Relaxed crystal structures

CaMn2Al10 (Fmmm), relaxed in r2SCAN:
{"group": "Fmmm", "cell": {"a": 5.28, "b": 12.857, "c": 12.637}, "sites": [["Ca", "4a", 0, 0, 0], ["Mn", "8e", 0.25, 0.25, 0], ["Al", "8d", 0.25, 0, 0.25], ["Al", "16m", 0, 0.3833, 0.1085], ["Al", "16m", 0, 0.1808, 0.1677]]}

Mn3Fe3Ga2 (P-6m2), relaxed in r2SCAN:
{"group": "P-6m2", "cell": {"a": 5.327, "c": 4.338}, "sites": [["Ga", "1c", "1/3", "2/3", 0], ["Mn", "3j", 0.8332, 0.1668, 0], ["Ga", "1f", "2/3", "1/3", 0.5], ["Fe", "3k", 0.1613, 0.8387, 0.5]]}
